Relaxed structures from a DFT study of an O vacancy near the interface of SiO2 on Si(001)

They can include metastable forms and reference structures, such as a clean host or a free molecule. Learned potentials proposed many of the starting structures, and made any amorphous part.

A periodic cell (H12O171Si332, charge +1, net moment 1 μB), relaxed in HSE06:
515
Lattice="12.1738 12.1738 0 -12.1738 12.1738 0 -0.3008 0.1299 29.8115" pbc="T T T"
O 0.972 8.338 0.007
O 5.985 6.07 0.117
Si -2.81 11.271 0.148
O 5.994 18.266 0.115
O 0.971 20.504 0.056
Si 9.387 11.251 0.163
O -8.368 13.541 0.236
O 3.831 13.519 0.25
Si 2.47 8.951 0.414
O -1.741 10.133 0.527
Si -9.927 13.075 0.529
Si 2.441 21.14 0.497
O -1.737 22.267 0.542
Si 4.491 5.545 0.624
Si -0.451 7.707 0.629
Si 2.277 13.075 0.571
Si 4.517 17.718 0.642
Si -0.251 3.914 0.73
Si -4.7 6.644 0.697
Si -5.049 10.577 0.669
Si 7.14 10.565 0.658
Si 5.324 14.021 0.717
Si -6.893 14.089 0.723
Si -4.705 18.796 0.681
Si -0.444 19.851 0.683
Si -0.255 16.078 0.764
Si -2.595 3.293 0.889
Si -2.605 15.48 0.935
O -2.316 12.527 1.012
O 9.886 12.487 1.056
Si -9.864 10.995 1.743
Si 2.331 10.968 1.712
Si 3.522 7.33 1.819
Si 3.531 19.497 1.842
Si 1.111 2.425 1.94
Si -3.745 4.973 2.035
Si -0.075 5.883 1.967
Si -4.965 8.601 1.967
Si 7.212 8.585 1.95
Si -1.254 9.443 1.953
Si 6.122 12.217 1.98
Si -6.063 12.258 1.955
Si 1.13 14.599 1.966
Si 4.857 15.884 2.048
Si -0.063 18.035 2.016
Si -1.259 21.599 1.979
Si -7.357 15.913 2.075
Si -3.754 17.159 2.062
Si -2.512 13.586 2.246
Si 9.658 13.59 2.24
Si 5.325 8.002 3.244
Si 0.527 10.413 3.193
Si 4.176 11.541 3.179
Si -7.998 11.565 3.179
Si 0.512 22.592 3.215
Si 2.914 3.134 3.312
Si 1.764 6.641 3.253
Si -6.845 8.008 3.261
Si 2.946 15.31 3.309
Si 1.774 18.81 3.282
Si -1.915 5.56 3.386
Si -3.124 9.097 3.354
Si 9.038 9.087 3.363
Si -5.532 16.459 3.418
Si 6.658 16.457 3.407
Si -1.92 17.732 3.413
Si -0.588 1.79 3.457
Si -4.367 12.867 3.457
Si 7.813 12.865 3.464
Si -0.581 13.953 3.463
Si -6.174 6.172 4.646
Si 5.992 6.177 4.648
Si 1.134 8.541 4.555
Si -7.421 9.802 4.648
Si 4.755 9.787 4.648
Si -8.629 13.402 4.578
Si 3.554 13.393 4.57
Si 1.135 20.718 4.568
Si -1.289 3.687 4.697
Si 2.358 4.915 4.716
Si -3.729 10.965 4.686
Si 8.448 10.962 4.692
Si -0.043 12.109 4.74
Si -1.291 15.849 4.704
Si 2.381 17.079 4.727
Si -0.055 24.296 4.747
Si -2.514 7.341 4.769
Si -4.97 14.662 4.802
Si 7.209 14.663 4.801
Si -2.518 19.515 4.787
Si 4.196 5.527 6.037
Si -0.646 7.97 6.027
Si 2.933 9.148 5.988
Si -5.577 10.369 6.023
Si 6.596 10.367 6.023
Si -10.395 12.79 6.031
Si 1.787 12.786 6.026
Si -6.843 14.014 6.032
Si 5.335 14.013 6.027
Si 0.531 16.475 6.05
Si 4.21 17.7 6.045
Si -0.645 20.144 6.037
Si 2.935 21.329 5.993
Si -3.101 3.079 6.082
Si 0.522 4.312 6.053
Si -4.369 6.733 6.063
Si -1.91 11.559 6.059
Si 10.261 11.56 6.068
Si -3.106 15.247 6.087
Si -4.376 18.906 6.07
Si 1.14 2.462 7.375
Si -3.741 4.905 7.417
Si -0.073 6.138 7.397
Si 3.567 7.347 7.386
Si -4.966 8.557 7.412
Si 7.207 8.558 7.416
Si -1.292 9.755 7.422
Si -9.817 10.97 7.389
Si 2.362 10.967 7.385
Si -6.19 12.198 7.384
Si 5.987 12.199 7.382
Si -2.505 13.404 7.404
Si 9.668 13.41 7.406
Si 1.147 14.628 7.374
Si -7.402 15.855 7.386
Si 4.779 15.851 7.388
Si -3.744 17.076 7.419
Si -0.066 18.304 7.394
Si 3.573 19.523 7.385
Si -1.289 21.931 7.43
Si -0.682 1.865 8.749
Si 2.952 3.084 8.745
Si 4.175 11.58 8.75
Si -4.352 12.813 8.736
Si 7.821 12.818 8.736
Si -0.679 14.033 8.744
Si 2.959 15.254 8.744
Si -1.9 17.695 8.747
Si 1.757 18.897 8.749
Si -1.904 5.526 8.752
Si 1.751 6.727 8.752
Si -6.782 7.938 8.77
Si 5.389 7.938 8.77
Si -3.13 9.144 8.772
Si 0.533 10.396 8.757
Si -8.003 11.577 8.752
Si -5.576 16.447 8.758
Si 6.603 16.448 8.76
Si -3.13 21.318 8.775
Si 0.533 22.571 8.766
Si -1.282 3.699 10.109
Si 2.364 4.902 10.116
Si -2.539 7.308 10.136
Si 1.122 8.551 10.09
Si -7.389 9.766 10.113
Si 4.786 9.771 10.112
Si -3.738 10.997 10.097
Si 8.435 11.001 10.095
Si -12.25 12.233 10.117
Si -0.074 12.229 10.114
Si -8.617 13.424 10.091
Si 3.565 13.425 10.095
Si -4.944 14.634 10.111
Si 7.233 14.637 10.115
Si -1.276 15.867 10.103
Si 2.374 17.073 10.113
Si -6.186 18.268 10.131
Si 5.988 18.268 10.132
Si -2.534 19.477 10.131
Si 1.125 20.72 10.09
Si 2.948 9.145 11.432
Si -1.914 11.626 11.45
Si 10.255 11.632 11.449
Si -6.786 14.022 11.44
Si 5.395 14.027 11.45
Si 2.949 21.307 11.438
Si -3.117 3.112 11.469
Si 0.556 4.284 11.476
Si 4.166 5.5 11.511
Si -4.362 6.681 11.508
Si -0.698 7.932 11.453
Si -5.564 10.396 11.455
Si 6.611 10.402 11.456
Si -10.432 12.841 11.481
Si 1.745 12.839 11.476
Si -3.112 15.279 11.458
Si 0.568 16.451 11.467
Si 4.171 17.67 11.518
Si -4.356 18.851 11.502
Si -0.695 20.1 11.451
Si -0.048 6.111 12.811
Si 3.531 7.355 12.839
Si -4.991 8.551 12.784
Si 7.187 8.551 12.773
Si -1.342 9.769 12.764
Si -9.847 10.958 12.754
Si 2.33 10.965 12.757
Si -6.178 12.224 12.815
Si 6.001 12.229 12.825
Si -2.491 13.473 12.809
Si 9.674 13.476 12.814
Si -7.373 15.818 12.836
Si -0.035 18.275 12.801
Si -1.345 21.943 12.752
Si 1.175 2.49 12.889
Si -3.737 4.873 12.923
Si 1.187 14.661 12.885
Si 4.814 15.822 12.853
Si -3.725 17.037 12.912
Si 3.532 19.519 12.852
Si 5.374 7.98 14.148
Si -3.188 9.204 14.11
Si 8.987 9.203 14.1
Si 0.502 10.329 14.082
Si -8.036 11.547 14.108
Si 4.14 11.554 14.113
Si -4.344 12.926 14.141
Si 0.494 22.498 14.073
Si -0.69 1.906 14.206
Si -1.838 5.529 14.192
Si 1.734 6.712 14.229
Si -6.803 7.98 14.165
Si 7.83 12.933 14.161
Si -0.676 14.079 14.2
Si -1.813 17.681 14.181
Si 1.735 18.866 14.241
Si -9.132 15.201 14.272
Si 3.055 15.186 14.276
Si -5.601 16.405 14.261
Si 6.575 16.417 14.299
Si -2.475 7.422 15.449
Si -3.799 11.075 15.419
Si 8.375 11.068 15.422
Si -0.094 12.159 15.407
Si -2.46 19.579 15.411
Si -0.11 24.324 15.403
Si -6.194 6.187 15.52
Si -7.407 9.786 15.539
Si 4.772 9.785 15.525
Si -6.199 18.34 15.475
Si 1.042 20.717 15.539
Si -1.27 3.721 15.627
Si 2.501 4.917 15.58
Si 1.055 8.552 15.551
Si -8.592 13.274 15.584
Si 3.594 13.272 15.609
Si -1.241 15.881 15.636
Si 2.506 17.06 15.592
Si -5.022 14.575 15.716
Si 7.148 14.576 15.755
Si -4.232 18.768 16.632
Si -4.237 6.631 16.709
Si 6.439 10.928 16.745
Si -1.889 11.449 16.705
Si 10.283 11.422 16.715
Si -9.359 9.358 16.799
Si 2.841 9.354 16.808
Si -5.727 10.925 16.751
Si -10.399 12.279 16.773
Si 1.786 12.275 16.792
Si -3.296 3.58 16.902
Si 0.669 4.349 16.883
Si -0.922 8.478 16.872
Si -6.636 13.213 16.927
Si -3.287 15.733 16.867
Si 0.705 16.47 16.932
Si -0.93 20.622 16.867
Si 4.304 5.584 17.001
Si 5.533 13.212 16.983
Si 4.291 17.753 17.02
O -3.888 5.092 17.144
O -3.87 17.246 17.11
O -1.432 9.974 17.242
O -1.435 22.117 17.247
O -9.857 10.828 17.302
O 2.332 10.821 17.304
O 0.356 5.784 17.581
O 0.43 17.934 17.59
H -7.39 16.526 17.695
H 4.781 16.54 17.74
H -2.14 12.334 17.873
H 10.041 12.305 17.887
O -4.329 19.804 17.889
O -4.331 7.637 18.006
O 1.07 3.368 18.123
O 6.876 10.161 18.141
O 3.029 20.6 18.148
O 3.093 8.428 18.152
O -5.28 10.179 18.164
O 1.292 12.938 18.194
O -10.891 12.955 18.17
O 1.093 15.515 18.205
O -2.965 3.138 18.448
O -0.842 7.861 18.381
O -2.97 15.267 18.405
O -0.841 19.981 18.367
Si 4.112 19.493 18.645
Si 4.161 7.306 18.651
Si -0.486 6.362 18.826
Si -5.189 8.714 18.845
Si 7.038 8.688 18.792
Si -0.447 18.493 18.817
O -6.685 8.124 18.927
Si 1.605 2.124 18.984
O -1.828 5.501 19.013
O 5.554 8.077 18.971
O -1.755 17.58 18.98
Si -7.555 13.527 19.108
Si 1.613 14.248 19.06
Si 4.629 13.465 19.206
O -8.956 14.38 19.184
O 3.226 14.327 19.286
Si -2.533 4.184 19.615
Si -2.494 16.283 19.579
O -7.857 12.04 19.759
O 4.325 11.969 19.794
O 0.41 6.352 20.148
O 3.739 6.714 20.131
O -6.495 14.298 20.062
O 7.868 8.86 20.165
O 5.713 14.184 20.177
O 0.438 18.497 20.15
O 3.72 18.967 20.162
O -4.55 8.894 20.323
O 0.801 2.038 20.383
O -3.811 4.687 20.45
O 0.783 14.111 20.449
O -3.735 16.818 20.435
O -1.441 3.448 20.517
H -10.089 11.055 20.531
O -1.442 15.493 20.477
H 2.128 10.996 20.625
O -6.056 17.926 20.768
O 6.098 18.099 20.945
Si -8.783 11.514 20.988
O -4.142 13.604 21.031
H 2.331 20.188 21.013
Si -0.613 2.227 21.135
H 2.373 8.045 21.091
O 8.718 11.188 21.143
Si 3.471 11.37 21.059
O 10.64 13.06 21.075
O -1.577 12.971 21.197
Si -0.64 14.311 21.189
O 8.087 13.706 21.272
Si 4.74 6.349 21.371
O -3.539 11.106 21.353
Si -5.595 14.19 21.393
Si 4.657 18.619 21.449
Si 8.136 9.723 21.504
Si 6.58 14.199 21.54
Si -4.89 17.087 21.499
Si -4.923 4.967 21.562
Si 0.515 6.986 21.622
Si 0.527 19.126 21.625
O 1.639 8.137 21.702
Si -4.176 9.666 21.688
O 4.208 10.082 21.702
Si -3.071 12.604 21.718
Si 9.206 12.617 21.697
O 1.66 20.277 21.696
O -8.057 10.292 21.811
O -0.908 7.637 22.021
O -5.452 15.662 22.031
O -0.894 19.765 22.013
O -8.912 12.709 22.079
O 6.625 15.735 22.053
O 5.055 7.682 22.218
O 3.388 12.53 22.19
O 4.095 5.17 22.274
O -7.345 7.811 22.348
O 6.732 9.801 22.283
O 3.977 17.441 22.304
O -6.329 13.222 22.477
O -2.958 21.226 22.483
O 0.831 5.734 22.596
O -3.116 8.884 22.595
Si 5.252 9.245 22.59
O -5.568 9.785 22.568
O 0.845 17.892 22.619
O -0.314 2.638 22.669
Si -7.106 9.358 22.666
O 5.893 13.262 22.678
O -0.402 14.811 22.711
O -4.421 17.944 22.786
O -4.356 5.76 22.85
Si -7.818 13.306 23.104
Si -1.826 8.157 23.227
Si 4.358 13.304 23.212
O 3.936 14.859 23.165
O -2.199 16.733 23.195
Si -1.803 20.374 23.183
O -2.205 4.41 23.282
O 9.33 12.608 23.312
O -3.172 12.823 23.319
O -8.192 14.83 23.358
Si 3.888 16.406 23.547
Si -8.213 16.422 23.593
Si -1.15 15.693 23.842
Si -1.048 3.443 23.862
Si -3.169 5.534 23.919
Si -3.228 17.789 23.863
Si 1.144 5.352 24.121
O -2.366 6.917 24.123
Si 1.119 17.483 24.143
O -2.482 19.2 24.068
O 2.534 4.569 24.246
O -0.943 9.107 24.201
O 5.034 9.443 24.19
O -0.861 21.231 24.189
O 2.472 16.638 24.262
O -7.589 9.656 24.394
O -7.829 12.334 24.438
O 11.683 12.298 24.399
O -10.202 11.195 24.534
O -0.89 12.415 24.479
Si 10.213 12.959 24.611
Si -2.31 13.159 24.635
O 5.06 16.763 24.615
O 0.008 4.341 24.679
O 4.237 12.614 24.675
O -0.067 16.532 24.694
O -7.044 16.742 24.665
O -1.753 2.371 24.833
O -2.014 14.732 24.803
O 1.688 11.974 24.948
O 1.184 6.704 24.98
Si -8.658 11.077 24.98
O 1.25 18.821 25.022
O 4.863 7.091 25.143
O 4.74 19.308 25.094
O -3.731 5.028 25.334
O -3.743 17.258 25.287
Si -11.498 11.804 25.391
Si 5.485 8.544 25.464
O -5.219 8.672 25.53
Si -6.816 8.521 25.587
O 7.109 8.545 25.618
Si 0.219 12.128 25.606
Si 3.081 12.24 25.744
Si -1.004 9.331 25.812
Si 4.943 17.841 25.806
Si -0.918 21.442 25.8
Si 5.014 5.659 25.855
O 9.463 12.432 25.92
O -3.091 12.672 25.938
O -2.606 9.387 26.08
O -2.489 21.57 26.117
O 0.003 22.734 26.202
O -0.258 10.707 26.263
O -11.002 13.088 26.271
Si 1.14 7.331 26.463
Si 1.144 19.449 26.498
O -5.866 5.886 26.624
O -0.294 8.096 26.603
O 2.288 8.462 26.56
Si -4.123 9.315 26.597
Si 8.154 9.28 26.622
O -8.723 10.811 26.566
O 0.332 13.437 26.593
O -0.292 20.18 26.613
O 2.289 20.597 26.611
O 3.752 5.257 26.75
O 3.288 10.962 26.698
O 2.923 13.514 26.735
O 3.71 17.43 26.74
O -5.832 17.961 26.748
Si -4.446 5.116 26.769
O -4.706 10.807 26.804
O 7.601 10.791 26.791
Si -4.384 17.255 26.764
O 4.846 8.997 26.886
O -7.346 8.827 27.07
Si 8.488 12.096 27.148
Si -3.877 12.137 27.217
O -4.722 15.749 27.223
Si 3.339 9.457 27.271
O 7.297 15.838 27.282
Si -8.851 9.38 27.376
O 1.933 3.431 27.519
O 1.399 6.098 27.509
O 7.505 13.3 27.548
Si -10.194 13.936 27.456
Si 1.583 14.046 27.474
O 1.816 15.665 27.617
O 1.394 18.278 27.589
Si 2.543 4.946 27.762
O -3.465 5.912 27.779
O -4.889 13.236 27.793
Si 2.529 17.121 27.805
O -3.401 18.055 27.773
O -4.088 8.462 27.959
O -3.957 20.654 28.021
O -2.852 11.72 28.386
O 9.396 11.734 28.426
Si -4.893 14.715 28.444
Si 7.333 14.669 28.382
Si -3.458 7.2 28.793
O -10.857 13.31 28.823
Si -3.415 19.333 28.805
O 3.036 9.397 28.861
O -9.194 9.487 28.924
O 1.296 13.355 28.907
H -0.137 4.257 29.131
O 3.185 5.139 29.241
H -6.126 10.49 29.231
H 6.063 10.498 29.217
O 5.958 14.565 29.237
H -0.159 16.448 29.165
O 3.226 17.312 29.249
O -1.933 7.504 29.309
O -6.294 14.777 29.265
O 8.601 14.994 29.32
O -3.627 15.009 29.389
O -1.899 19.602 29.364
